Relaxed structures from a DFT study of Si on La's site next to interstitial H in La2O3 (P-3m1)

They can include metastable forms and reference structures, such as a clean host or a free molecule. Learned potentials proposed many of the starting structures, and made any amorphous part.

A periodic cell (HLa47O72Si), relaxed in r2SCAN:
121
Lattice="0 13.632 0 11.8057 -6.816 0 0 -6.816 -12.2535" pbc="T T T"
H 0 -6.424 -12.054
Si 0 -2.241 -11.619
O 3.967 -4.55 -11.41
O 0 2.338 -11.412
O 7.838 2.266 -11.41
O 10.408 -8.251 -11.3
O 5.95 -7.97 -11.333
O 7.905 -4.564 -11.336
O 0 -3.848 -11.264
O 1.398 -1.435 -11.3
O 5.855 -1.154 -11.333
O 9.761 -1.111 -11.32
O 3.9 2.252 -11.336
O 2.044 5.705 -11.32
La 1.914 -5.6 -10.756
La 9.892 1.216 -10.756
La 7.976 -9.135 -10.672
La 5.906 -5.687 -10.713
La 9.928 -5.705 -10.673
La 3.83 -2.319 -10.672
La 7.837 -2.282 -10.688
La 1.877 1.111 -10.673
La 5.899 1.129 -10.713
La 3.969 4.534 -10.688
La 0 4.64 -10.748
O 8.072 -6.918 -9.297
O 3.733 -0.102 -9.297
O 3.947 -6.797 -9.184
O 9.849 -3.454 -9.2
O 5.85 -3.405 -9.21
O 7.858 0.019 -9.184
O 1.956 3.362 -9.2
O 5.955 3.411 -9.21
O 0 6.986 -9.234
O 9.547 -10.384 -9.094
O 2.258 -3.568 -9.094
O 0 0.373 -9.101
La 0 9.13 -7.767
La 9.852 -7.959 -7.714
La 3.945 -4.546 -7.692
La 7.908 -4.543 -7.7
La 5.887 -1.161 -7.697
La 1.953 -1.143 -7.714
La 9.82 -1.089 -7.716
La 0 2.293 -7.68
La 3.897 2.273 -7.7
La 7.86 2.27 -7.692
La 1.986 5.727 -7.716
La 5.918 5.655 -7.697
O 5.98 -5.72 -7.063
O 0 -2.255 -7.059
O 7.871 -2.275 -7.068
O 5.826 1.096 -7.063
O 3.934 4.541 -7.068
O 0 4.628 -7.064
O 9.809 -5.694 -6.977
O 3.929 -2.234 -6.98
O 1.997 1.122 -6.977
O 9.862 1.139 -7.009
O 7.877 4.582 -6.98
O 1.943 7.955 -7.009
O 9.826 -1.118 -5.255
O 1.979 5.698 -5.255
O 0 9.129 -5.267
O 9.857 -7.957 -5.2
O 3.962 -4.544 -5.205
O 7.857 -4.533 -5.247
O 1.949 -1.141 -5.2
O 5.914 -1.137 -5.25
O 0 2.28 -5.196
O 3.949 2.283 -5.247
O 7.843 2.272 -5.205
O 5.891 5.679 -5.25
La 5.918 -5.698 -4.594
La 9.813 -5.675 -4.581
La 0 -2.274 -4.569
La 3.938 -2.255 -4.562
La 7.872 -2.273 -4.614
La 1.993 1.141 -4.581
La 5.887 1.118 -4.594
La 9.848 1.169 -4.623
La 3.934 4.544 -4.614
La 0 4.557 -4.636
La 7.868 4.561 -4.562
La 1.957 7.985 -4.623
O 9.795 -3.343 -3.117
O 3.979 0.007 -3.089
O 2.01 3.473 -3.117
O 0 6.816 -3.098
O 7.827 6.823 -3.089
O 5.933 -3.36 -3.02
O 7.908 -0.034 -3.044
O 0 0.053 -2.99
O 9.854 3.359 -3.024
O 5.873 3.456 -3.02
O 3.898 6.782 -3.044
O 1.952 10.175 -3.024
La 9.801 -1.122 -1.737
La 2.004 5.694 -1.737
La 7.807 -4.493 -1.579
La 0 2.135 -1.604
La 3.998 2.323 -1.579
La 0 9.084 -1.56
La 1.953 -1.085 -1.492
La 5.921 -1.139 -1.528
La 7.915 2.273 -1.529
La 5.885 5.677 -1.528
La 9.852 5.731 -1.492
La 3.891 9.089 -1.529
O 9.75 -5.584 -0.964
O 2.056 1.232 -0.964
O 0 4.52 -1.041
O 3.934 -2.266 -0.886
O 5.942 1.135 -0.897
O 7.871 4.55 -0.886
O 5.864 7.951 -0.897
O 0 11.354 -0.907
O 7.959 -2.204 -0.834
O 9.848 1.042 -0.849
O 3.846 4.612 -0.834
O 1.958 7.858 -0.849

A periodic cell (HLa47O72Si, charge -2), relaxed in r2SCAN:
121
Lattice="0 13.632 0 11.8057 -6.816 0 0 -6.816 -12.2535" pbc="T T T"
H 5.678 -3.589 -12.034
O 11.694 -11.292 -11.445
O 5.975 -8.021 -11.381
O 9.79 -1.202 -11.375
O 2.005 -1.09 -11.423
O 3.957 2.244 -11.399
O 0.029 2.33 -11.366
O 9.888 -7.959 -11.326
O 2.21 -7.486 -11.273
O 3.593 -5.075 -11.298
O 7.981 -4.598 -11.325
O 5.814 -1.106 -11.31
O 7.889 2.226 -11.334
La 5.963 -5.687 -10.771
La 3.899 -2.432 -10.76
La 7.932 -9.127 -10.705
La 9.932 -5.679 -10.68
La 0.095 -2.317 -10.724
La 7.783 -2.324 -10.748
La 1.982 1.145 -10.711
La 5.903 1.121 -10.681
La 9.912 1.088 -10.713
La 4.006 4.494 -10.712
La 0.012 4.628 -10.649
Si 2.687 -6.139 -10.313
O 4.056 -6.901 -9.402
O 1.981 3.532 -9.307
O 9.856 -10.247 -9.154
O 7.845 -6.838 -9.167
O 5.784 -3.478 -9.205
O 9.889 -3.427 -9.174
O 0.057 0.085 -9.19
O 5.863 3.405 -9.21
O 2.071 -2.973 -9.116
O 11.464 -0.249 -9.102
O 7.802 -0.033 -9.132
O 3.92 0.1 -9.119
La 0.041 9.078 -7.784
La 9.84 -7.995 -7.709
La 7.84 -4.608 -7.691
La 3.874 -4.465 -7.701
La 11.781 -4.543 -7.655
La 9.799 -1.169 -7.685
La 1.992 -1.063 -7.673
La 5.901 -1.124 -7.69
La 7.903 2.236 -7.673
La 5.91 5.657 -7.699
La 1.883 5.753 -7.722
La 3.941 2.286 -7.645
O 5.828 -5.702 -7.052
O 0.01 -2.276 -7.054
O 7.847 4.512 -7.051
O 3.879 4.594 -7.065
O 9.828 -5.711 -7.035
O 7.814 -2.361 -7.046
O 3.956 -2.243 -6.96
O 5.908 1.147 -6.99
O 9.865 1.156 -7.02
O 1.969 1.253 -6.992
O 0.02 4.522 -6.988
O 1.959 8.013 -6.954
O 9.791 -8.004 -5.31
O 7.84 -4.603 -5.254
O 5.966 -1.151 -5.258
O 11.797 2.293 -5.266
O 5.9 5.652 -5.255
O 1.937 5.769 -5.299
O 11.778 -4.568 -5.187
O 3.939 -4.523 -5.199
O 1.983 -1.055 -5.168
O 9.805 -1.144 -5.227
O 3.952 2.281 -5.167
O 7.893 2.267 -5.205
La 5.876 -5.715 -4.582
La 9.827 -5.743 -4.564
La 7.887 -2.327 -4.589
La 0.002 -2.241 -4.606
La 3.956 -2.232 -4.565
La 9.873 1.129 -4.581
La 7.855 4.542 -4.574
La 0.019 4.552 -4.573
La 3.851 4.583 -4.597
La 1.94 8.003 -4.577
La 5.924 1.097 -4.549
La 1.953 1.21 -4.463
O 1.932 3.669 -3.278
O 11.593 -6.963 -3.158
O 9.811 -3.453 -3.056
O 4.173 -0.137 -3.102
O 11.786 0.05 -3.093
O 3.945 6.789 -3.069
O 7.872 6.761 -3.101
O 1.943 10.298 -3.059
O 5.936 -3.445 -3.034
O 7.912 -0.043 -3.037
O 5.917 3.363 -2.977
O 9.89 3.435 -3.005
O 1.986 1.192 -1.788
La 5.957 -1.225 -1.575
La 2.031 -1.093 -1.59
La 9.842 -1.117 -1.553
La 9.863 5.645 -1.561
La 1.946 5.723 -1.604
La 3.962 9.064 -1.573
La 7.88 -4.602 -1.547
La 11.761 -4.522 -1.521
La 4.059 2.229 -1.523
La 7.865 2.268 -1.514
La 5.853 5.575 -1.497
La 0.013 9.162 -1.538
O 9.83 -5.735 -0.91
O 3.918 -2.3 -0.875
O 7.945 -2.336 -0.876
O 5.974 0.989 -0.919
O 9.88 1.146 -0.889
O 3.796 4.476 -0.938
O 7.876 4.55 -0.898
O 0.014 4.576 -0.943
O 5.908 7.896 -0.908
O 1.967 8.006 -0.935
O 0.127 11.458 -0.794
